Relaxed point defects in ScInSe2 (P63/mmc)

Each is one defect in a periodic cell, named by the atoms that it adds and removes. Nearby atoms may have rearranged, and its site needn't be the most stable one. Unless it was free, the lattice is the bulk crystal's, which may come from another functional.

Se in place of one Sc atom (In14Sc13Se29, charge -4, atomic moments summing to 0.6 μB), loosely relaxed in r2SCAN+rVV10:
56
Lattice="-7.7526 6.7139 0 -9.6907 -3.357 0 -1.9381 3.357 15.3021" pbc="T T T"
Sc -7.805 -0.025 0.044
Sc -3.801 0.018 0.118
Sc -13.558 3.391 0.051
Se -11.508 2.299 1.36
Se -7.735 2.267 1.505
Se -3.933 2.289 1.525
Se -5.866 -1.089 1.58
Se -9.74 -1.041 1.587
Se -15.163 2.187 1.863
Se -9.957 5.508 1.907
In -13.189 1.138 3.615
In -9.79 1.131 3.586
In -1.973 1.238 3.641
In -11.845 4.336 3.672
In -15.509 4.486 3.703
In -7.748 4.514 3.678
In -5.838 1.208 4.01
Se -9.697 -0.979 6.116
Se -15.473 2.335 6.097
Se -7.744 2.32 6.136
Se -3.886 2.346 6.136
Se -9.722 5.684 6.056
Se -11.636 2.342 6.246
Se -13.581 5.691 6.155
Sc -9.685 3.469 7.626
Sc -11.633 6.826 7.629
Sc -7.766 6.831 7.571
Sc -11.621 0.114 7.695
Sc -7.771 0.098 7.679
Sc -13.592 3.447 7.691
Sc -5.813 3.473 7.65
Se -7.768 4.631 9.09
Se -13.6 1.23 9.196
Se -5.794 1.224 9.176
Se -9.669 1.25 9.184
Se -15.549 4.584 9.196
Se -11.64 4.62 9.195
Se -9.692 7.917 9.159
In -9.733 4.624 11.434
In -17.535 5.573 11.447
In -13.579 5.684 11.444
In -3.827 2.303 11.463
In -11.535 1.924 11.814
In -7.724 2.302 11.769
In -5.932 5.574 11.796
Se -9.672 7.023 12.869
Se -9.498 1.236 13.749
Se -4.045 4.561 13.745
Se -11.7 4.403 13.784
Se -15.557 4.575 13.758
Se -13.476 7.889 13.82
Se -7.688 4.454 13.96
Se -9.657 8.827 14.873
Sc -11.405 6.886 15.167
Sc -7.914 6.902 15.203
Sc -13.596 3.323 15.298

Se in place of one In atom (In13Sc14Se29, charge +3), loosely relaxed in r2SCAN+rVV10:
56
Lattice="-7.7526 6.7139 0 -9.6907 -3.357 0 -1.9381 3.357 15.3021" pbc="T T T"
Se -11.68 2.246 1.415
Se -7.758 2.299 1.441
Se -3.878 2.274 1.428
Se -9.623 5.576 1.355
Se -9.712 -1.073 1.48
Se -5.8 -1.071 1.483
Se -15.497 2.274 1.456
In -5.766 1.153 3.831
In -15.497 4.488 3.836
In -11.575 4.509 3.802
In -7.751 4.517 3.767
In -13.542 1.091 3.859
In -1.923 1.091 3.888
In -9.707 1.161 3.862
Se -9.691 -1.086 6.186
Se -11.652 2.279 6.18
Se -7.744 2.27 6.157
Se -13.57 5.616 6.206
Se -5.814 5.633 6.185
Se -9.687 5.653 6.229
Se -3.816 2.229 6.255
Sc -11.588 0.062 7.724
Sc -7.767 0.057 7.708
Sc -13.586 3.372 7.715
Sc -9.691 3.364 7.692
Sc -5.798 3.37 7.68
Sc -11.653 6.683 7.734
Sc -7.738 6.746 7.718
Se -13.577 1.147 9.261
Se -5.804 1.147 9.261
Se -9.686 1.167 9.259
Se -15.539 4.532 9.348
Se -11.645 4.469 9.289
Se -7.748 4.498 9.273
Se -9.608 7.909 9.421
In -3.924 2.282 11.442
In -9.643 5.391 11.446
In -5.877 5.512 11.445
In -13.559 5.611 11.443
In -11.587 2.105 11.469
In -7.788 2.088 11.464
Se -7.862 7.971 11.59
Se -9.596 7.938 13.514
Se -15.568 4.561 13.562
Se -9.677 1.183 13.683
Se -11.647 4.475 13.653
Se -7.746 4.511 13.667
Se -3.874 4.509 13.671
Se -13.549 7.847 13.667
Sc -11.573 0.091 15.231
Sc -13.557 3.345 15.232
Sc -5.793 3.362 15.239
Sc -11.698 6.654 15.236
Sc -7.741 6.744 15.243
Sc -15.538 6.792 15.233
Sc -9.688 3.38 15.256

Se in place of one In atom (In13Sc14Se29, charge +2, atomic moments summing to 0.7 μB), loosely relaxed in r2SCAN+rVV10:
56
Lattice="-7.7526 6.7139 0 -9.6907 -3.357 0 -1.9381 3.357 15.3021" pbc="T T T"
Se -9.625 5.568 1.369
Se -9.704 -1.08 1.508
Se -5.798 -1.079 1.512
Se -11.687 2.236 1.459
Se -15.504 2.263 1.478
Se -7.761 2.305 1.463
Se -3.878 2.268 1.464
In -7.761 4.518 3.736
In -5.773 1.163 3.831
In -15.504 4.491 3.822
In -11.572 4.523 3.805
In -13.558 1.092 3.873
In -1.924 1.095 3.914
In -9.697 1.164 3.889
Se -11.638 2.268 6.144
Se -7.738 2.262 6.126
Se -5.812 5.629 6.15
Se -9.69 -1.096 6.156
Se -3.808 2.224 6.222
Se -13.56 5.617 6.158
Se -9.677 5.655 6.207
Sc -7.762 0.05 7.689
Sc -11.585 0.061 7.714
Sc -13.582 3.372 7.691
Sc -9.681 3.369 7.668
Sc -5.797 3.374 7.658
Sc -11.655 6.682 7.706
Sc -7.725 6.742 7.711
Se -13.567 1.143 9.21
Se -5.804 1.149 9.216
Se -9.674 1.169 9.224
Se -11.644 4.467 9.219
Se -7.742 4.495 9.226
Se -15.526 4.532 9.297
Se -9.593 7.909 9.409
In -3.944 2.291 11.428
In -9.669 5.362 11.442
In -5.874 5.522 11.44
In -13.548 5.601 11.441
In -11.591 2.135 11.465
In -7.793 2.109 11.469
Se -7.9 8.01 11.631
Se -9.579 7.943 13.523
Se -15.579 4.561 13.605
Se -9.676 1.193 13.721
Se -11.658 4.467 13.724
Se -7.749 4.509 13.712
Se -3.865 4.506 13.713
Se -13.552 7.85 13.713
Sc -11.58 0.096 15.245
Sc -13.558 3.332 15.259
Sc -9.684 3.393 15.281
Sc -5.795 3.372 15.251
Sc -11.726 6.64 15.27
Sc -7.732 6.729 15.261
Sc -15.54 6.788 15.251

Sc in place of one Se atom (In14Sc15Se27, charge +1, atomic moments summing to 1.3 μB), loosely relaxed in r2SCAN+rVV10:
56
Lattice="-7.7526 6.7139 0 -9.6907 -3.357 0 -1.9381 3.357 15.3021" pbc="T T T"
Sc -13.53 3.356 0.055
Se -7.719 2.386 1.443
Se -5.805 -1.018 1.538
Se -15.543 2.193 1.521
Se -9.814 5.473 1.476
Se -11.567 2.167 1.57
Se -3.778 2.199 1.564
Sc -8.281 -1.92 1.764
In -1.404 1.261 2.721
In -9.542 0.628 2.789
In -5.941 1.219 3.942
In -7.861 4.588 3.946
In -13.503 1.006 3.993
In -11.615 4.482 3.995
In -15.722 4.575 4.625
Se -11.703 2.267 6.141
Se -3.941 2.246 6.184
Se -7.812 2.275 6.152
Se -13.641 5.636 6.179
Se -5.888 5.647 6.202
Se -9.746 5.672 6.173
Se -9.782 -1.09 6.261
Sc -9.745 3.421 7.63
Sc -11.734 0.057 7.678
Sc -7.854 0.076 7.706
Sc -5.89 3.336 7.694
Sc -13.599 3.384 7.716
Sc -11.66 6.765 7.721
Sc -7.844 6.762 7.77
Se -13.624 1.157 9.236
Se -9.788 1.192 9.17
Se -11.681 4.503 9.216
Se -5.893 1.156 9.269
Se -15.568 4.545 9.26
Se -7.797 4.486 9.262
Se -9.765 7.882 9.303
In -7.896 2.208 11.432
In -9.742 5.542 11.373
In -5.766 5.701 11.422
In -17.467 5.775 11.412
In -11.624 2.215 11.469
In -3.955 2.269 11.472
In -13.578 5.613 11.473
Se -7.612 4.565 13.64
Se -9.676 7.717 13.611
Se -11.649 4.444 13.731
Se -3.885 4.47 13.749
Se -13.633 7.819 13.721
Se -15.455 4.534 13.769
Se -9.834 1.202 14.177
Sc -9.528 3.655 15.128
Sc -9.876 9.794 15.148
Sc -13.579 3.347 15.22
Sc -5.835 3.344 15.247
Sc -11.678 6.664 15.188
Sc -7.688 6.773 15.241

Sc in place of one Se atom (In14Sc15Se27, charge +3), loosely relaxed in r2SCAN+rVV10:
56
Lattice="-7.7526 6.7139 0 -9.6907 -3.357 0 -1.9381 3.357 15.3021" pbc="T T T"
Sc -3.875 0.051 0.025
Sc -5.815 3.354 0.002
Se -15.605 2.352 1.386
Se -9.583 5.699 1.41
Se -3.818 2.303 1.54
Se -5.872 -1.105 1.553
Se -11.576 2.18 1.579
Se -7.815 2.175 1.608
Sc -17.439 3.894 2.435
In -9.696 0.208 2.477
In -5.843 1.191 3.726
In -13.579 1.198 3.809
In -11.538 4.448 3.874
In -7.709 4.487 4.21
In -1.916 1.368 4.486
In -15.532 4.711 4.49
Se -11.637 2.258 6.113
Se -7.755 2.299 6.1
Se -3.836 2.29 6.132
Se -13.583 5.634 6.093
Se -9.674 5.68 6.161
Se -5.825 5.676 6.197
Se -9.693 -1.038 6.302
Sc -9.717 3.388 7.637
Sc -7.733 0.101 7.714
Sc -13.528 3.386 7.684
Sc -5.863 3.415 7.683
Sc -11.61 6.767 7.705
Sc -11.648 0.115 7.754
Sc -7.741 6.78 7.797
Se -13.598 1.173 9.241
Se -9.678 1.219 9.237
Se -5.798 1.184 9.185
Se -11.635 4.539 9.174
Se -7.762 4.502 9.208
Se -15.466 4.571 9.23
Se -9.731 7.875 9.258
In -17.424 5.646 11.344
In -11.637 2.346 11.403
In -3.945 2.255 11.429
In -9.73 5.524 11.421
In -5.856 5.685 11.417
In -7.704 2.299 11.46
In -13.543 5.667 11.507
Se -9.686 7.661 13.645
Se -9.622 1.196 13.677
Se -3.945 4.546 13.678
Se -15.555 4.541 13.757
Se -11.641 4.464 13.797
Se -7.715 4.512 13.764
Se -13.541 7.862 13.825
Sc -1.942 3.263 14.756
Sc -13.682 3.41 15.154
Sc -9.595 3.395 15.181
Sc -11.621 6.68 15.283
Sc -15.49 6.804 15.282

Sc in place of one Se atom (In14Sc15Se27, charge +5), loosely relaxed in r2SCAN+rVV10:
56
Lattice="-7.7526 6.7139 0 -9.6907 -3.357 0 -1.9381 3.357 15.3021" pbc="T T T"
Sc -9.784 3.302 0.048
Sc -13.696 3.405 0.033
Se -3.79 2.243 1.438
Se -15.617 2.173 1.508
Se -11.723 2.199 1.548
Se -9.699 5.605 1.491
Se -6.064 -1.143 1.761
Se -7.777 2.062 1.759
In -10.408 0.931 3.644
In -5.045 1.43 3.649
In -16.041 3.904 3.63
In -7.964 4.33 3.761
In -11.666 4.581 3.795
In -13.716 1.175 3.954
Sc -7.539 0.099 4.084
In -1.706 1.047 4.07
Se -11.612 2.211 5.93
Se -7.754 2.161 5.885
Se -13.652 5.624 5.928
Se -5.858 5.628 5.976
Se -9.624 -1.088 6.117
Se -3.78 2.232 6.068
Se -9.685 5.655 6.052
Sc -5.805 3.345 7.545
Sc -13.601 3.363 7.53
Sc -9.701 3.363 7.52
Sc -11.589 0.032 7.648
Sc -11.632 6.712 7.605
Sc -7.753 0.01 7.687
Sc -7.762 6.725 7.656
Se -13.599 1.145 9.043
Se -11.658 4.446 9.009
Se -5.809 1.147 9.095
Se -9.69 1.189 9.118
Se -7.75 4.432 9.053
Se -15.484 4.478 9.161
Se -9.71 7.836 9.159
In -9.765 5.495 11.294
In -5.817 5.552 11.266
In -7.79 2.203 11.448
In -3.974 2.264 11.429
In -13.532 5.619 11.373
In -17.516 5.663 11.356
In -11.665 2.281 11.472
Se -15.66 4.541 13.71
Se -9.763 7.657 13.721
Se -7.75 4.445 13.76
Se -3.863 4.495 13.803
Se -13.644 7.79 13.846
Se -9.805 1.169 13.88
Se -11.638 4.405 13.899
Sc -13.781 3.485 15.082
Sc -9.758 9.81 15.108
Sc -9.575 3.423 15.245
Sc -5.768 3.337 15.257
Sc -7.793 6.643 15.282

Sc in place of one Se atom (In14Sc15Se27, charge -1), loosely relaxed in r2SCAN+rVV10:
56
Lattice="-7.7526 6.7139 0 -9.6907 -3.357 0 -1.9381 3.357 15.3021" pbc="T T T"
Sc -13.738 3.44 0.004
Sc -7.924 0.108 0.067
Se -9.873 5.666 1.255
Se -11.76 2.289 1.375
Se -4.134 2.267 1.352
Se -15.648 2.317 1.519
Se -7.918 2.387 1.454
Se -5.957 -1.036 1.648
In -9.782 -1.27 2.248
In -2.601 2.654 3.705
Sc -15.037 4.459 3.682
In -8.174 6.074 3.727
In -3.858 -0.192 3.822
In -9.26 1.133 3.754
In -13.401 1.962 3.828
In -10.415 3.816 3.859
Se -13.872 5.719 5.941
Se -6.097 5.781 6.046
Se -8.016 2.375 6.135
Se -10.015 -0.993 6.189
Se -4.14 2.322 6.272
Se -11.84 2.355 6.278
Se -9.966 5.732 6.362
Sc -8.062 0.14 7.598
Sc -13.838 3.513 7.599
Sc -6.073 3.475 7.608
Sc -11.904 0.096 7.746
Sc -7.998 6.878 7.708
Sc -9.919 3.465 7.754
Sc -11.895 6.854 7.766
Se -6.131 1.245 9.187
Se -13.868 1.286 9.191
Se -15.734 4.634 9.178
Se -11.943 4.592 9.236
Se -7.95 4.613 9.219
Se -9.927 1.22 9.252
Se -9.95 7.941 9.326
In -4.175 2.381 11.411
In -6.027 5.737 11.401
In -8.003 2.335 11.466
In -11.844 2.351 11.468
In -9.908 5.629 11.477
In -17.606 5.739 11.506
In -13.825 5.706 11.451
Se -9.848 7.94 13.642
Se -7.982 4.541 13.747
Se -4.037 4.562 13.684
Se -13.795 7.897 13.698
Se -9.851 1.246 13.795
Se -11.802 4.47 13.751
Se -15.68 4.58 13.751
Sc -5.995 3.447 15.165
Sc -2.091 3.434 15.2
Sc -11.78 6.753 15.171
Sc -13.789 3.391 15.259
Sc -7.94 6.811 15.257

Sc in place of one Se atom (In14Sc15Se27, charge -3), relaxed in r2SCAN+rVV10:
56
Lattice="-7.7526 6.7139 0 -9.6907 -3.357 0 -1.9381 3.357 15.3021" pbc="T T T"
Sc -7.926 0.083 0.075
Se -9.906 5.653 1.244
Se -4.129 2.238 1.337
Se -11.761 2.336 1.378
Se -7.926 2.391 1.439
Se -5.963 -1.08 1.549
Se -15.649 2.294 1.515
In -9.756 -1.166 2.105
In -9.423 1.195 3.693
In -2.598 2.467 3.694
Sc -15.056 4.376 3.714
In -8.117 6.387 3.736
In -13.298 1.898 3.83
In -4.025 -0.312 3.854
In -10.024 4.048 3.862
Se -13.889 5.703 6.063
Se -6.064 5.76 6.137
Se -10.003 -0.996 6.22
Se -8.028 2.358 6.2
Se -4.139 2.319 6.311
Se -11.831 2.358 6.299
Se -9.986 5.723 6.409
Sc -13.837 3.488 7.634
Sc -6.075 3.498 7.632
Sc -8.048 0.129 7.66
Sc -8.001 6.872 7.729
Sc -11.914 0.106 7.765
Sc -9.923 3.464 7.787
Sc -11.936 6.832 7.782
Se -6.126 1.248 9.243
Se -15.742 4.606 9.223
Se -9.935 1.214 9.279
Se -13.852 1.269 9.258
Se -11.933 4.579 9.293
Se -7.96 4.611 9.254
Se -9.955 7.942 9.327
In -4.141 2.38 11.448
In -11.861 2.319 11.505
In -8.011 2.334 11.521
In -9.919 5.643 11.47
In -17.617 5.714 11.527
In -13.832 5.684 11.459
In -6.035 5.723 11.47
Se -9.845 7.922 13.639
Se -11.804 4.47 13.733
Se -15.686 4.558 13.717
Se -7.988 4.563 13.721
Se -4.043 4.559 13.722
Se -13.794 7.874 13.656
Se -9.871 1.222 13.778
Sc -6.067 3.402 15.164
Sc -2.087 3.418 15.246
Sc -11.787 6.758 15.154
Sc -13.768 3.41 15.291
Sc -15.695 6.768 15.287
Sc -7.94 6.829 15.262

Sc in place of one Se atom (In14Sc15Se27, charge +2, atomic moments summing to 0.7 μB), loosely relaxed in r2SCAN+rVV10:
56
Lattice="-7.7526 6.7139 0 -9.6907 -3.357 0 -1.9381 3.357 15.3021" pbc="T T T"
Sc -13.507 3.354 0.005
Se -5.818 -1.024 1.549
Se -15.567 2.219 1.538
Se -11.59 2.166 1.542
Se -3.793 2.225 1.535
Se -7.717 2.341 1.471
Se -9.779 5.514 1.482
Sc -8.253 -1.933 1.782
In -9.557 0.691 2.914
In -1.478 1.242 2.851
In -13.501 1.028 4.018
In -5.826 1.216 3.984
In -11.593 4.471 4.004
In -7.857 4.479 4.011
In -15.706 4.57 4.645
Se -11.697 2.263 6.137
Se -7.807 2.266 6.139
Se -3.929 2.246 6.188
Se -13.635 5.628 6.161
Se -5.883 5.643 6.182
Se -9.744 5.666 6.165
Se -9.783 -1.088 6.253
Sc -9.744 3.417 7.627
Sc -11.724 0.061 7.682
Sc -7.849 0.068 7.696
Sc -5.887 3.335 7.688
Sc -13.593 3.377 7.709
Sc -11.658 6.756 7.717
Sc -7.841 6.759 7.753
Se -13.625 1.157 9.233
Se -9.774 1.191 9.167
Se -15.567 4.541 9.244
Se -11.684 4.5 9.215
Se -7.799 4.486 9.248
Se -5.891 1.155 9.253
Se -9.763 7.877 9.289
In -7.894 2.216 11.4
In -3.956 2.271 11.439
In -9.747 5.549 11.363
In -13.595 5.631 11.443
In -5.797 5.691 11.382
In -17.478 5.766 11.377
In -11.616 2.227 11.45
Se -9.689 7.708 13.631
Se -11.66 4.457 13.729
Se -3.889 4.491 13.737
Se -7.617 4.565 13.652
Se -13.621 7.828 13.748
Se -15.493 4.536 13.762
Se -9.831 1.203 14.169
Sc -9.546 3.656 15.1
Sc -9.884 9.807 15.107
Sc -13.602 3.37 15.196
Sc -11.673 6.664 15.225
Sc -5.809 3.367 15.25
Sc -7.715 6.755 15.253

Sc in place of one Se atom (In14Sc15Se27, charge +4, atomic moments summing to 0.6 μB), relaxed in r2SCAN+rVV10:
56
Lattice="-7.7526 6.7139 0 -9.6907 -3.357 0 -1.9381 3.357 15.3021" pbc="T T T"
Sc -13.682 3.404 0.037
Sc -9.815 3.281 0.052
Se -3.845 2.299 1.375
Se -11.73 2.186 1.55
Se -9.76 5.598 1.479
Se -15.63 2.247 1.565
Se -5.973 -1.081 1.661
Se -7.78 2.068 1.738
In -10.437 0.605 3.735
Sc -7.234 0.271 3.835
In -1.574 0.65 3.786
In -4.444 1.085 3.797
In -16.041 4.152 3.753
In -7.872 4.307 3.795
In -11.691 4.415 3.841
In -13.766 1.097 3.92
Se -7.741 2.149 5.854
Se -13.654 5.664 5.945
Se -11.63 2.188 5.961
Se -5.89 5.666 5.961
Se -9.725 5.656 6.079
Se -9.735 -1.109 6.181
Se -3.84 2.312 6.203
Sc -13.624 3.386 7.518
Sc -9.711 3.355 7.504
Sc -7.794 0.011 7.639
Sc -5.854 3.365 7.578
Sc -11.673 6.744 7.633
Sc -11.619 0.04 7.702
Sc -7.806 6.745 7.674
Se -11.67 4.454 9.001
Se -13.637 1.189 9.073
Se -9.691 1.208 9.13
Se -5.86 1.159 9.131
Se -7.802 4.455 9.082
Se -15.502 4.502 9.151
Se -9.737 7.841 9.222
In -5.83 5.586 11.25
In -9.806 5.516 11.274
In -17.509 5.684 11.341
In -7.812 2.224 11.421
In -3.989 2.293 11.441
In -13.545 5.627 11.402
In -11.678 2.289 11.472
Se -7.756 4.512 13.71
Se -15.695 4.57 13.694
Se -9.785 7.676 13.733
Se -3.845 4.514 13.803
Se -13.649 7.797 13.822
Se -9.816 1.168 13.887
Se -11.647 4.417 13.882
Sc -13.821 3.51 15.072
Sc -9.771 9.808 15.136
Sc -9.553 3.45 15.184
Sc -5.809 3.364 15.23
Sc -7.81 6.695 15.295

Sc in place of one Se atom (In14Sc15Se27, charge -2, atomic moments summing to 0.6 μB), relaxed in r2SCAN+rVV10:
56
Lattice="-7.7526 6.7139 0 -9.6907 -3.357 0 -1.9381 3.357 15.3021" pbc="T T T"
Sc -7.916 0.094 0.078
Se -4.133 2.25 1.325
Se -9.891 5.664 1.251
Se -11.755 2.308 1.382
Se -7.924 2.398 1.439
Se -15.651 2.301 1.493
Se -5.966 -1.073 1.607
In -9.777 -1.23 2.191
In -9.302 1.187 3.712
In -2.621 2.595 3.681
Sc -15.075 4.432 3.736
In -8.123 6.157 3.703
In -3.916 -0.208 3.832
In -13.382 1.948 3.816
In -10.316 3.912 3.851
Se -13.861 5.717 5.998
Se -6.081 5.781 6.094
Se -10.002 -0.998 6.199
Se -8.02 2.368 6.152
Se -4.132 2.328 6.29
Se -11.838 2.359 6.271
Se -9.967 5.736 6.365
Sc -8.047 0.132 7.611
Sc -13.834 3.507 7.612
Sc -6.07 3.496 7.614
Sc -11.9 0.104 7.746
Sc -7.999 6.878 7.719
Sc -9.925 3.473 7.751
Sc -11.914 6.841 7.761
Se -9.922 1.228 9.248
Se -13.852 1.285 9.22
Se -6.125 1.251 9.203
Se -15.731 4.624 9.195
Se -7.963 4.607 9.227
Se -11.933 4.585 9.254
Se -9.953 7.947 9.32
In -4.16 2.381 11.418
In -6.034 5.726 11.424
In -11.849 2.342 11.477
In -8.001 2.335 11.485
In -9.916 5.634 11.478
In -17.61 5.731 11.511
In -13.819 5.694 11.451
Se -9.851 7.929 13.627
Se -11.795 4.472 13.75
Se -15.679 4.571 13.713
Se -7.986 4.551 13.727
Se -4.043 4.558 13.701
Se -13.793 7.881 13.669
Se -9.865 1.236 13.788
Sc -6.041 3.412 15.163
Sc -2.089 3.421 15.218
Sc -11.789 6.761 15.159
Sc -7.939 6.823 15.239
Sc -13.778 3.399 15.266
Sc -15.683 6.781 15.288

Sc in place of one In atom (In13Sc15Se28, charge +2), relaxed in r2SCAN+rVV10:
56
Lattice="-7.7526 6.7139 0 -9.6907 -3.357 0 -1.9381 3.357 15.3021" pbc="T T T"
Sc -3.88 0.002 0.021
Se -9.669 -1.144 1.423
Se -15.504 2.245 1.418
Se -11.656 2.23 1.437
Se -5.863 -1.16 1.476
Se -7.747 2.256 1.458
Se -3.88 2.29 1.485
Se -9.636 5.575 1.476
In -13.554 1.12 3.813
In -5.821 1.109 3.819
In -1.869 1.116 3.848
In -11.616 4.438 3.8
In -15.52 4.463 3.831
In -7.722 4.495 3.806
In -9.69 1.079 3.874
Se -9.684 -1.119 6.23
Se -11.612 2.209 6.205
Se -7.796 2.195 6.163
Se -3.82 2.222 6.15
Se -13.597 5.584 6.193
Se -9.671 5.606 6.188
Se -5.826 5.649 6.176
Sc -5.815 3.359 7.618
Sc -13.545 3.334 7.688
Sc -9.683 3.379 7.686
Sc -11.652 6.711 7.669
Sc -11.62 -0.016 7.753
Sc -7.767 -0.002 7.758
Sc -7.752 6.726 7.752
Se -13.591 1.115 9.181
Se -5.801 1.143 9.167
Se -11.634 4.486 9.175
Se -7.752 4.457 9.18
Se -9.696 1.014 9.485
Se -15.605 4.539 9.493
Se -9.599 7.884 9.469
In -11.769 2.342 11.454
In -7.615 2.345 11.456
In -4.024 2.282 11.46
In -9.711 5.448 11.46
In -5.784 5.422 11.46
Sc -17.426 5.611 11.546
In -13.412 5.677 11.454
Se -9.687 1.01 13.455
Se -15.604 4.535 13.463
Se -9.578 7.891 13.46
Se -11.627 4.484 13.753
Se -7.746 4.466 13.766
Se -3.899 4.475 13.759
Se -13.553 7.858 13.769
Sc -11.624 -0.012 15.194
Sc -15.514 6.715 15.195
Sc -7.751 6.723 15.221
Sc -13.532 3.33 15.254
Sc -9.683 3.399 15.259
Sc -11.665 6.704 15.264

Sc in place of one In atom (In13Sc15Se28, charge +1, atomic moments summing to 0.7 μB), loosely relaxed in r2SCAN+rVV10:
56
Lattice="-7.7526 6.7139 0 -9.6907 -3.357 0 -1.9381 3.357 15.3021" pbc="T T T"
Sc -3.877 0.012 0.028
Se -9.679 -1.135 1.447
Se -5.848 -1.154 1.492
Se -15.495 2.244 1.467
Se -11.631 2.233 1.452
Se -7.744 2.238 1.486
Se -3.872 2.281 1.518
Se -9.649 5.576 1.513
In -13.537 1.138 3.805
In -5.825 1.1 3.823
In -1.885 1.118 3.836
In -11.619 4.435 3.806
In -15.515 4.477 3.821
In -7.727 4.476 3.793
In -9.697 1.087 3.877
Se -7.798 2.197 6.146
Se -3.84 2.221 6.115
Se -9.677 5.583 6.149
Se -5.817 5.635 6.142
Se -9.683 -1.121 6.187
Se -11.619 2.213 6.195
Se -13.584 5.582 6.17
Sc -5.824 3.361 7.61
Sc -11.636 -0.029 7.71
Sc -7.749 -0.012 7.716
Sc -13.563 3.352 7.692
Sc -9.694 3.368 7.691
Sc -11.619 6.714 7.67
Sc -7.763 6.708 7.708
Se -5.796 1.144 9.145
Se -13.598 1.111 9.165
Se -11.634 4.487 9.186
Se -7.753 4.456 9.172
Se -9.641 7.853 9.34
Se -9.704 1.049 9.401
Se -15.581 4.496 9.376
In -7.621 2.192 11.461
In -3.905 2.251 11.461
In -11.796 2.356 11.455
In -5.83 5.408 11.471
In -9.723 5.484 11.468
In -13.653 5.73 11.465
Sc -17.257 5.8 11.533
Se -9.69 1.065 13.556
Se -15.567 4.5 13.575
Se -9.603 7.872 13.581
Se -11.623 4.489 13.751
Se -7.743 4.466 13.778
Se -3.893 4.47 13.774
Se -13.541 7.861 13.794
Sc -15.492 6.708 15.236
Sc -7.753 6.718 15.249
Sc -9.691 10.052 15.239
Sc -13.549 3.346 15.254
Sc -9.689 3.379 15.258
Sc -11.616 6.718 15.259

In in place of one Se atom (In15Sc14Se27, charge +1), relaxed in r2SCAN+rVV10:
56
Lattice="-7.7526 6.7139 0 -9.6907 -3.357 0 -1.9381 3.357 15.3021" pbc="T T T"
Se -11.63 2.116 1.409
Se -9.642 5.531 1.384
Se -5.894 -1.184 1.484
Se -7.747 2.125 1.452
Se -15.546 2.19 1.453
Se -3.805 2.218 1.468
In -9.776 -0.206 2.287
In -5.765 1.048 3.745
In -13.495 1.182 3.777
In -7.86 4.774 3.788
In -11.358 5.035 3.825
In -1.916 1.358 4.022
In -9.799 2.233 3.991
In -15.64 4.472 4.115
Se -7.752 2.164 6.129
Se -3.83 2.152 6.105
Se -13.591 5.512 6.114
Se -5.809 5.573 6.141
Se -9.692 -1.201 6.225
Se -11.632 2.151 6.183
Se -9.651 5.547 6.251
Sc -5.814 3.301 7.613
Sc -11.622 -0.069 7.697
Sc -7.748 -0.051 7.673
Sc -13.563 3.301 7.676
Sc -9.678 3.288 7.699
Sc -11.636 6.644 7.682
Sc -7.729 6.661 7.75
Se -13.582 1.049 9.17
Se -9.684 1.069 9.218
Se -5.811 1.09 9.167
Se -15.479 4.437 9.242
Se -11.635 4.414 9.213
Se -7.711 4.392 9.216
Se -9.719 7.767 9.253
In -11.649 2.158 11.426
In -7.74 2.162 11.443
In -9.684 5.494 11.39
In -5.774 5.516 11.39
In -17.472 5.59 11.388
In -13.559 5.599 11.422
In -3.922 2.208 11.451
Se -11.627 4.406 13.671
Se -7.696 4.433 13.703
Se -15.561 4.455 13.653
Se -9.68 7.736 13.656
Se -13.588 7.78 13.74
Se -9.733 1.082 13.75
Se -3.844 4.417 13.767
Sc -13.676 3.366 15.057
Sc -9.611 3.361 15.124
Sc -11.643 6.623 15.209
Sc -9.678 9.871 15.15
Sc -5.801 3.297 15.275
Sc -15.55 6.689 15.256
Sc -7.744 6.652 15.258

In in place of one Se atom (In15Sc14Se27, charge +3), relaxed in r2SCAN+rVV10:
56
Lattice="-7.7526 6.7139 0 -9.6907 -3.357 0 -1.9381 3.357 15.3021" pbc="T T T"
Sc -3.833 0.004 0.002
Sc -9.716 3.319 0.008
Sc -5.819 3.364 0.004
Se -5.887 -1.097 1.514
Se -11.632 2.184 1.517
Se -7.754 2.157 1.507
Se -15.565 2.294 1.5
Se -3.808 2.269 1.521
Se -9.649 5.638 1.521
In -9.6 -1.134 2.205
In -13.591 1.095 3.664
In -5.818 1.143 3.684
In -11.637 4.47 3.697
In -7.733 4.457 3.678
In -1.921 1.112 4.23
In -9.696 1.103 4.257
In -15.503 4.461 4.287
Se -11.59 2.204 6.046
Se -7.782 2.207 6.054
Se -3.822 2.224 6.057
Se -13.613 5.586 6.053
Se -9.674 5.636 6.05
Se -5.829 5.633 6.063
Se -9.684 -1.12 6.21
Sc -5.802 3.349 7.594
Sc -13.576 3.37 7.626
Sc -9.695 3.361 7.619
Sc -11.619 6.713 7.623
Sc -11.641 0.012 7.696
Sc -7.736 0.023 7.702
Sc -7.758 6.699 7.704
Se -13.596 1.125 9.117
Se -5.793 1.149 9.137
Se -11.634 4.474 9.111
Se -7.73 4.451 9.139
Se -9.699 1.162 9.172
Se -15.486 4.482 9.191
Se -9.72 7.815 9.196
In -9.72 5.543 11.361
In -5.768 5.62 11.371
In -17.49 5.658 11.387
In -7.75 2.233 11.457
In -11.652 2.265 11.495
In -3.921 2.278 11.478
In -13.528 5.629 11.475
Se -15.563 4.524 13.698
Se -7.664 4.515 13.706
Se -9.704 7.754 13.692
Se -9.732 1.146 13.777
Se -11.641 4.442 13.793
Se -3.841 4.505 13.8
Se -13.562 7.838 13.779
Sc -13.719 3.452 15.142
Sc -9.536 3.452 15.113
Sc -9.698 9.9 15.126
Sc -15.528 6.763 15.287
